Relaxed point defects in AlGe (P-1)

Each is one defect in a periodic cell, named by the atoms that it adds and removes. Nearby atoms may have rearranged, and its site needn't be the most stable one. Unless it was free, the lattice is the bulk crystal's, which may come from another functional.

One Al vacancy (Al23Ge24), relaxed in r2SCAN:
47
Lattice="-2.5653 8.7606 5.3759 -8.0952 -5.0695 -5.3985 -2.7351 -1.0247 10.7525" pbc="T T T"
Al -8.097 -4.577 -1.942
Al -6.093 -0.933 -1.808
Ge -6.07 -3.342 -1.193
Ge -8.176 0.369 -1.156
Ge -8.814 -0.456 1.147
Ge -4.605 -0.442 1.114
Ge -6.632 3.294 1.123
Al -2.432 0.788 1.636
Al -6.68 0.856 1.673
Al -8.69 -2.855 1.759
Al -6.557 4.195 3.557
Al -6.359 -3.214 3.667
Al -8.545 0.518 3.697
Al -4.292 0.476 3.686
Al -2.235 4.167 3.684
Al -10.561 -3.218 3.834
Ge -4.204 -1.949 4.241
Ge -2.117 1.723 4.206
Ge -10.644 1.798 4.228
Ge -6.365 1.789 4.22
Ge -4.371 5.444 4.23
Ge -10.417 -5.653 4.299
Ge -8.426 -1.893 4.333
Ge -9.097 -3.187 6.522
Ge -11.28 0.874 6.52
Ge -7.012 0.876 6.497
Ge -2.708 0.914 6.537
Ge -9.184 4.635 6.514
Ge -4.962 4.572 6.522
Ge -2.9 8.282 6.477
Al -7.043 -1.606 6.863
Al -11.052 -1.576 7.032
Al -4.839 2.144 7.038
Al -9.114 2.197 7.018
Al -7.038 5.892 7.028
Al -2.826 5.881 7.047
Al -6.777 1.773 9.036
Al -10.954 1.778 9.076
Al -4.676 5.534 9.081
Al -4.531 -1.869 9.287
Ge -6.703 -0.655 9.565
Ge -8.836 3.127 9.623
Ge -4.643 3.095 9.618
Ge -5.16 2.212 11.909
Ge -7.392 6.001 11.928
Al -7.236 3.57 12.441
Al -5.262 7.266 12.552

As in place of one Al atom (Al23AsGe24), relaxed in r2SCAN:
48
Lattice="-2.5653 8.7606 5.3759 -8.0952 -5.0695 -5.3985 -2.7351 -1.0247 10.7525" pbc="T T T"
Al -6.054 -0.853 -1.633
Al -7.687 -4.455 -1.345
Ge -8.141 0.406 -1.197
Ge -5.604 -3.119 -0.769
Ge -8.811 -0.415 1.128
Ge -4.562 -0.305 1.212
Ge -6.897 3.326 1.198
Al -8.814 -2.872 1.507
Al -6.715 0.873 1.732
Al -2.366 0.895 1.671
As -9.132 4.469 1.729
Al -10.622 -3.244 3.59
Al -2.164 4.169 3.706
Al -6.285 -3.253 3.755
Al -4.118 0.522 3.826
Al -6.358 4.159 3.844
Al -8.447 0.395 3.858
Ge -10.478 1.801 4.148
Ge -8.442 -2.079 4.223
Ge -4.148 -1.941 4.181
Ge -1.864 1.749 4.177
Ge -4.211 5.464 4.236
Ge -6.265 1.714 4.267
Ge -2.991 8.319 6.182
Ge -11.306 0.899 6.396
Ge -2.856 0.888 6.416
Ge -7.066 0.862 6.54
Ge -9.205 -2.842 6.55
Ge -4.961 4.665 6.552
Ge -9.269 4.592 6.652
Al -11.292 -1.528 6.948
Al -7.078 5.975 6.934
Al -9.147 2.143 7.002
Al -4.926 2.205 6.982
Al -2.786 5.953 6.994
Al -6.988 -1.576 7.052
Al -4.588 -1.915 8.992
Al -11.001 1.797 8.991
Al -6.756 1.827 9.137
Al -4.587 5.592 9.111
Ge -2.443 -0.621 9.336
Ge -6.633 -0.607 9.606
Ge -8.879 3.073 9.637
Ge -4.593 3.135 9.558
Ge -5.35 2.27 11.849
Ge -7.498 5.936 11.824
Al -5.343 7.202 12.277
Al -7.421 3.554 12.44

As in place of one Ge atom (Al24AsGe23), relaxed in r2SCAN:
48
Lattice="-2.5653 8.7606 5.3759 -8.0952 -5.0695 -5.3985 -2.7351 -1.0247 10.7525" pbc="T T T"
Al -8.145 -4.569 -1.787
Al -6.062 -0.888 -1.715
As -6.031 -3.344 -1.184
Ge -8.155 0.381 -1.175
Ge -8.801 -0.457 1.144
Ge -6.772 3.26 1.122
Ge -4.59 -0.447 1.157
Al -8.895 4.523 1.379
Al -8.694 -2.883 1.667
Al -6.664 0.834 1.666
Al -2.455 0.843 1.652
Al -6.489 4.198 3.645
Al -10.548 -3.224 3.713
Al -8.493 0.503 3.711
Al -4.255 0.54 3.721
Al -2.243 4.217 3.7
Al -6.279 -3.174 3.864
Ge -10.459 -5.668 4.207
Ge -8.399 -1.92 4.221
Ge -10.557 1.795 4.224
Ge -6.355 1.791 4.228
Ge -2.09 1.796 4.224
Ge -4.357 5.469 4.218
Ge -4.11 -1.88 4.276
Ge -9.143 -2.804 6.497
Ge -11.282 0.904 6.514
Ge -7.029 0.907 6.529
Ge -2.763 0.93 6.535
Ge -2.962 8.285 6.521
Ge -9.13 4.645 6.625
Ge -4.945 4.626 6.558
Al -11.233 -1.538 6.983
Al -6.972 -1.532 6.987
Al -9.119 2.183 6.987
Al -4.869 2.187 7.029
Al -2.789 5.866 7.084
Al -6.998 5.912 7.162
Al -4.536 -1.877 9.109
Al -10.927 1.803 9.091
Al -6.701 1.819 9.101
Al -4.613 5.563 9.149
Ge -6.649 -0.631 9.59
Ge -8.781 3.118 9.56
Ge -4.546 3.115 9.595
Ge -5.275 2.241 11.885
Ge -7.447 5.952 11.916
Al -7.355 3.515 12.364
Al -5.282 7.247 12.359

One Ge vacancy (Al24Ge23), relaxed in r2SCAN:
47
Lattice="-2.5653 8.7606 5.3759 -8.0952 -5.0695 -5.3985 -2.7351 -1.0247 10.7525" pbc="T T T"
Al -7.661 -4.409 -1.216
Ge -8.353 0.362 -1.16
Ge -6.834 3.215 1.117
Ge -10.881 3.282 1.121
Ge -8.757 -0.472 1.197
Ge -4.51 -0.395 1.168
Al -8.662 -2.923 1.59
Al -6.631 0.81 1.764
Al -2.314 0.79 1.761
Al -8.839 4.586 1.908
Al -6.403 -3.311 3.596
Al -6.738 4.161 3.612
Al -2.387 4.162 3.588
Al -10.564 -3.287 3.67
Al -8.478 0.463 3.804
Al -4.175 0.496 3.811
Ge -8.426 -1.996 4.243
Ge -4.232 -1.979 4.175
Ge -10.54 1.84 4.215
Ge -1.926 1.777 4.212
Ge -4.564 5.436 4.185
Ge -6.306 1.784 4.263
Ge -9.087 4.617 6.424
Ge -9.192 -2.829 6.542
Ge -11.285 0.919 6.474
Ge -7.045 0.914 6.547
Ge -2.776 0.906 6.468
Ge -4.878 4.665 6.569
Al -6.945 -1.566 6.799
Al -11.324 -1.544 6.841
Al -4.873 2.212 7.019
Al -7.01 5.914 6.965
Al -9.137 2.214 7.088
Al -2.723 5.929 7.118
Al -8.892 -1.45 8.722
Al -4.624 -1.922 9.008
Al -11.005 1.786 9.096
Al -4.623 5.61 9.142
Al -6.685 1.831 9.199
Ge -2.468 -0.661 9.56
Ge -6.695 -0.633 9.582
Ge -8.83 3.069 9.624
Ge -4.516 3.145 9.589
Ge -5.342 2.158 11.829
Ge -7.42 5.897 11.84
Al -7.428 3.452 12.359
Al -5.29 7.235 12.401

One interstitial H atom (Al16Ge16H), relaxed in r2SCAN with the lattice free:
33
Lattice="-4.209 -7.3639 -0.0048 -8.8915 -2.386 5.3854 -6.1541 5.9616 -5.3489" pbc="T T T"
Ge -10.737 -2.114 -4.225
Ge -8.677 1.8 -4.218
Al -8.624 -0.657 -3.804
Al -6.345 2.703 -3.494
H -6.273 1.114 -2.681
Al -6.201 -0.475 -1.868
Al -10.524 -1.016 -1.777
Al -14.697 -0.925 -1.712
Al -8.397 2.708 -1.67
Al -12.571 2.756 -1.736
Al -8.131 -4.478 -1.563
Ge -14.65 -3.338 -1.176
Ge -12.557 0.34 -1.203
Ge -10.398 -3.412 -1.135
Ge -6.018 -3.021 -1.142
Ge -8.469 0.285 -1.1
Ge -3.869 0.429 -1.144
Ge -6.784 -4.156 1.077
Ge -12.969 -0.442 1.123
Ge -4.633 -0.429 1.109
Ge -10.996 -4.184 1.194
Ge -15.249 -4.109 1.154
Ge -8.881 -0.497 1.226
Al -4.618 -2.868 1.506
Al -6.623 -6.61 1.601
Al -10.949 -6.596 1.73
Al -13.04 -2.865 1.694
Al -8.867 -2.914 1.759
Al -10.914 0.859 1.8
Al -12.869 -6.873 3.766
Al -10.666 -3.251 3.866
Ge -10.651 -5.689 4.263
Ge -8.499 -1.963 4.295

One interstitial He atom (Al32Ge32He), relaxed in r2SCAN with the lattice free:
65
Lattice="-2.2824 11.139 -0.0274 -10.2805 -1.3577 -5.4048 -10.8513 -6.1208 5.3901" pbc="T T T"
Ge -12.825 1.904 -4.262
Ge -10.743 5.639 -4.257
Ge -10.648 -1.806 -4.241
Al -12.747 -0.535 -3.78
Al -14.91 3.178 -3.759
Al -10.681 3.2 -3.769
Al -12.837 6.899 -3.765
Al -8.503 -0.515 -3.732
He -6.231 1.163 -2.694
Al -14.552 -0.883 -1.68
Al -16.731 2.828 -1.689
Al -12.484 2.817 -1.678
Al -8.242 2.8 -1.695
Al -3.96 2.841 -1.657
Al -14.636 6.521 -1.692
Al -10.405 6.518 -1.669
Al -6.137 6.506 -1.658
Al -16.592 -4.613 -1.63
Al -10.314 -0.909 -1.646
Al -6.027 -0.954 -1.492
Ge -18.687 -3.323 -1.158
Ge -14.426 -3.317 -1.187
Ge -16.64 0.398 -1.19
Ge -12.4 0.383 -1.171
Ge -18.823 4.089 -1.159
Ge -14.574 4.092 -1.168
Ge -10.324 4.082 -1.168
Ge -6.085 4.066 -1.194
Ge -12.49 7.798 -1.165
Ge -4.002 7.827 -1.159
Ge -8.162 0.344 -1.095
Ge -3.862 0.402 -1.127
Ge -8.234 7.75 -1.139
Ge -19.451 -4.196 1.128
Ge -15.152 -4.139 1.097
Ge -13.106 -0.453 1.139
Ge -17.362 -0.405 1.113
Ge -15.272 3.263 1.142
Ge -11.022 3.253 1.142
Ge -6.773 3.256 1.133
Ge -4.71 6.967 1.135
Ge -10.914 -4.177 1.172
Ge -8.888 -0.477 1.188
Ge -4.627 -0.472 1.159
Ge -19.511 3.279 1.168
Ge -8.956 6.947 1.164
Al -17.286 -2.84 1.494
Al -12.999 -2.885 1.647
Al -19.459 0.839 1.632
Al -15.191 0.827 1.643
Al -6.722 0.819 1.632
Al -6.801 8.23 1.645
Al -8.762 -2.912 1.682
Al -10.96 0.824 1.666
Al -17.355 4.545 1.669
Al -13.112 4.528 1.652
Al -8.865 4.517 1.663
Al -12.759 0.446 3.739
Al -8.514 0.472 3.734
Al -14.916 4.144 3.743
Al -10.686 4.167 3.733
Al -10.567 -3.259 3.781
Ge -12.666 -1.988 4.242
Ge -10.606 1.736 4.244
Ge -12.772 5.441 4.236

One interstitial F atom (Al32FGe32), relaxed in r2SCAN with the lattice free:
65
Lattice="-2.2906 11.0837 -0.0068 -10.3238 -1.3627 -5.3297 -10.9457 -6.0929 5.3942" pbc="T T T"
Ge -10.702 -1.825 -4.211
Ge -12.901 1.907 -4.212
Ge -10.753 5.657 -4.168
Al -12.807 -0.537 -3.789
Al -8.547 -0.548 -3.69
Al -10.753 3.22 -3.74
Al -12.883 6.842 -3.688
F -6.241 1.16 -2.675
Al -6.118 -0.504 -1.778
Al -14.63 -0.861 -1.708
Al -3.935 2.869 -1.661
Al -14.711 6.479 -1.672
Al -6.224 6.537 -1.711
Al -16.649 -4.574 -1.605
Al -10.446 -0.91 -1.648
Al -16.809 2.779 -1.613
Al -12.543 2.833 -1.641
Al -8.365 2.803 -1.604
Al -18.885 -0.898 -1.517
Al -10.384 6.605 -1.546
Ge -14.473 -3.279 -1.218
Ge -3.773 0.425 -1.151
Ge -6.135 4.087 -1.183
Ge -4.019 7.747 -1.189
Ge -8.24 8.007 -1.182
Ge -16.719 0.354 -1.058
Ge -12.501 0.401 -1.148
Ge -18.882 4.079 -1.096
Ge -14.653 4.06 -1.123
Ge -10.406 4.145 -1.136
Ge -12.565 7.76 -1.116
Ge -18.76 -3.336 -1.037
Ge -8.357 0.357 -1.013
Ge -15.07 -4.129 1.056
Ge -4.668 -0.436 1.08
Ge -6.837 3.232 1.133
Ge -4.73 6.938 1.101
Ge -8.999 6.957 1.095
Ge -19.655 -4.198 1.194
Ge -10.926 -4.174 1.192
Ge -17.478 -0.696 1.218
Ge -13.153 -0.449 1.152
Ge -19.583 3.224 1.219
Ge -15.312 3.166 1.173
Ge -11.065 3.251 1.159
Ge -8.954 -0.493 1.262
Al -15.334 0.706 1.583
Al -6.778 0.801 1.648
Al -17.353 4.509 1.64
Al -8.909 4.532 1.649
Al -4.682 4.513 1.618
Al -6.833 8.21 1.553
Al -12.982 -2.863 1.691
Al -19.494 0.775 1.748
Al -11.007 0.832 1.708
Al -13.175 4.478 1.677
Al -17.309 -3.269 1.821
Al -8.797 -2.912 1.751
Al -12.835 0.469 3.725
Al -10.712 4.16 3.748
Al -10.62 -3.235 3.833
Al -14.965 4.091 3.776
Ge -12.817 5.404 4.248
Ge -12.726 -1.947 4.254
Ge -10.664 1.735 4.266

One interstitial P atom (Al32Ge32P), relaxed in r2SCAN with the lattice free:
65
Lattice="-2.3715 11.1715 0.0128 -10.352 -1.3144 -5.3791 -10.9068 -6.0448 5.3563" pbc="T T T"
Ge -10.543 -1.666 -4.254
Ge -12.953 1.989 -4.241
Ge -10.949 5.762 -4.192
Al -12.774 -0.471 -3.833
Al -15.047 3.288 -3.715
Al -10.813 3.33 -3.731
Al -13.023 7.078 -3.712
Al -8.344 -0.305 -3.416
Al -14.792 -0.784 -1.787
Al -10.667 -0.827 -1.817
Al -12.654 2.919 -1.696
Al -6.211 6.591 -1.744
Al -10.618 6.759 -1.722
Al -5.598 -1.12 -1.624
P -6.784 0.838 -1.637
Al -16.855 2.886 -1.596
Al -4.038 2.862 -1.626
Al -8.494 3.207 -1.643
Al -14.824 6.662 -1.631
Al -16.71 -4.482 -1.543
Ge -12.697 0.484 -1.185
Ge -18.822 -3.174 -1.131
Ge -14.533 -3.182 -1.119
Ge -3.612 0.429 -1.128
Ge -16.814 0.456 -1.051
Ge -18.913 4.234 -1.07
Ge -14.716 4.219 -1.147
Ge -6.149 4.22 -1.053
Ge -10.617 4.359 -1.129
Ge -8.353 7.712 -1.092
Ge -4.087 7.842 -1.11
Ge -12.689 7.999 -1.113
Ge -9.074 0.864 -0.982
Al -6.727 0.864 0.798
Ge -19.63 -3.989 1.138
Ge -4.587 -0.444 1.103
Ge -15.211 -4.127 1.151
Ge -10.996 -4.074 1.15
Ge -17.519 -0.579 1.221
Ge -13.187 -0.334 1.164
Ge -19.666 3.338 1.202
Ge -15.305 3.336 1.168
Ge -6.872 3.324 1.221
Ge -11.091 3.398 1.188
Ge -9.091 7.09 1.23
Ge -4.801 7.055 1.2
Ge -8.932 -0.312 1.269
Al -15.392 0.859 1.419
Al -13.087 -2.783 1.638
Al -8.838 -2.778 1.625
Al -19.574 0.858 1.592
Al -17.406 4.59 1.562
Al -11.038 0.961 1.75
Al -13.177 4.667 1.674
Al -8.936 4.66 1.725
Al -6.901 8.314 1.746
Al -17.36 -3.104 1.962
Al -10.63 -3.127 3.72
Al -8.565 0.591 3.704
Al -12.884 0.565 3.773
Al -14.877 4.223 3.775
Al -10.732 4.285 3.803
Ge -12.762 -1.882 4.214
Ge -12.783 5.618 4.241
Ge -10.684 1.848 4.294

One interstitial N atom (Al32Ge32N), relaxed in r2SCAN with the lattice free:
65
Lattice="-2.2791 11.1919 0.0266 -10.2025 -1.3761 -5.4745 -10.7315 -6.1016 5.3644" pbc="T T T"
Ge -10.556 -1.815 -4.344
Ge -12.611 1.907 -4.271
Ge -10.678 5.61 -4.327
Al -8.442 -0.453 -3.875
Al -12.628 -0.527 -3.807
Al -12.722 6.945 -3.801
Al -10.499 3.2 -3.717
N -6.041 3.114 -1.942
Al -10.222 -0.939 -1.773
Al -6.027 -0.91 -1.765
Al -4.235 2.632 -1.832
Al -16.571 2.837 -1.78
Al -14.533 6.537 -1.772
Al -6.201 6.764 -1.825
Al -16.519 -4.589 -1.735
Al -14.437 -0.864 -1.715
Al -10.349 6.474 -1.725
Al -12.258 2.843 -1.616
Ge -18.646 -3.336 -1.28
Ge -14.313 -3.322 -1.33
Al -7.749 2.743 -1.27
Ge -8.105 0.32 -1.199
Ge -3.859 0.301 -1.189
Ge -16.531 0.416 -1.188
Ge -12.272 0.381 -1.216
Ge -14.406 4.101 -1.227
Ge -9.979 4.05 -1.199
Ge -18.639 4.157 -1.217
Ge -12.402 7.817 -1.212
Ge -8.313 7.881 -1.205
Ge -4.001 7.877 -1.164
Ge -5.728 4.622 -0.707
Ge -15.028 -4.214 0.893
Ge -19.407 3.283 1.048
Ge -10.805 -4.159 1.071
Ge -19.179 -4.124 1.059
Ge -17.206 -0.452 1.091
Ge -12.982 -0.488 1.082
Ge -8.77 -0.453 1.118
Ge -4.569 -0.425 1.131
Ge -15.119 3.296 1.093
Ge -10.92 3.281 1.082
Ge -4.667 7.042 1.15
Ge -8.884 7.059 1.126
Ge -6.823 3.354 1.247
Al -17.227 4.564 1.53
Al -17.06 -2.902 1.566
Al -12.934 -2.933 1.602
Al -19.295 0.848 1.562
Al -15.036 0.849 1.563
Al -10.853 0.837 1.624
Al -6.648 0.874 1.643
Al -12.989 4.601 1.583
Al -4.503 4.554 1.556
Al -8.684 -2.871 1.684
Al -8.866 4.653 1.723
Al -6.754 8.326 1.681
Al -10.606 -3.227 3.678
Al -12.71 0.398 3.672
Al -8.459 0.481 3.708
Al -14.768 4.188 3.679
Al -10.606 4.202 3.801
Ge -12.825 -2.056 4.168
Ge -10.569 1.74 4.206
Ge -12.676 5.53 4.217

One interstitial B atom (Al32BGe32), relaxed in r2SCAN with the lattice free:
65
Lattice="-2.2871 11.1233 0.0396 -10.1797 -1.3631 -5.408 -10.7917 -6.0626 5.4637" pbc="T T T"
Ge -10.385 -1.735 -4.222
Ge -12.681 1.956 -4.223
Ge -10.613 5.697 -4.176
Al -12.524 -0.481 -3.699
Al -10.535 3.23 -3.702
Al -12.714 6.95 -3.694
Al -8.16 -0.589 -3.546
Al -8.518 6.975 -3.541
Al -16.675 2.84 -1.727
Al -3.983 2.877 -1.712
Al -14.575 6.537 -1.656
Al -6.132 6.621 -1.691
Al -16.532 -4.382 -1.635
Al -14.404 -0.841 -1.625
Al -10.219 -0.831 -1.64
Al -12.442 2.883 -1.625
Al -8.196 2.893 -1.637
Ge -18.732 4.297 -1.598
Al -18.659 -0.83 -1.549
Al -6.062 -0.687 -1.506
Al -10.345 6.642 -1.447
Ge -6.045 4.178 -1.175
Ge -8.193 7.989 -1.162
Ge -14.333 -3.281 -1.128
Ge -16.49 0.427 -1.081
Ge -12.287 0.457 -1.092
Ge -3.841 0.474 -1.094
Ge -14.558 4.122 -1.091
Ge -10.289 4.178 -1.118
Ge -12.474 7.862 -1.076
Ge -3.995 7.86 -1.145
Ge -18.655 -3.266 -1.031
Ge -8.161 0.501 -0.979
Ge -18.763 2.704 0.281
Ge -6.718 3.266 1.12
Ge -15.11 -4.177 1.175
Ge -10.863 -4.095 1.198
Ge -17.272 -0.43 1.237
Ge -13.039 -0.414 1.196
Ge -4.518 -0.387 1.217
Ge -15.303 3.307 1.223
Ge -11.05 3.273 1.176
Ge -8.937 7.018 1.224
Ge -4.677 7.026 1.174
Ge -19.267 -4.214 1.285
Ge -8.818 -0.39 1.299
Al -8.836 4.529 1.494
Al -17.154 -2.86 1.727
Al -12.969 -2.857 1.673
Al -15.127 0.862 1.651
Al -6.634 0.852 1.741
Al -13.122 4.589 1.686
Al -4.602 4.589 1.656
Al -6.779 8.286 1.662
Al -8.726 -2.828 1.76
Al -10.907 0.863 1.751
Al -17.438 4.525 1.871
B -19.356 3.438 2.059
Al -10.692 4.224 3.667
Al -10.573 -3.215 3.802
Al -12.717 0.515 3.795
Al -14.893 4.219 3.791
Ge -12.637 -1.917 4.316
Ge -12.743 5.48 4.324
Ge -10.566 1.81 4.354
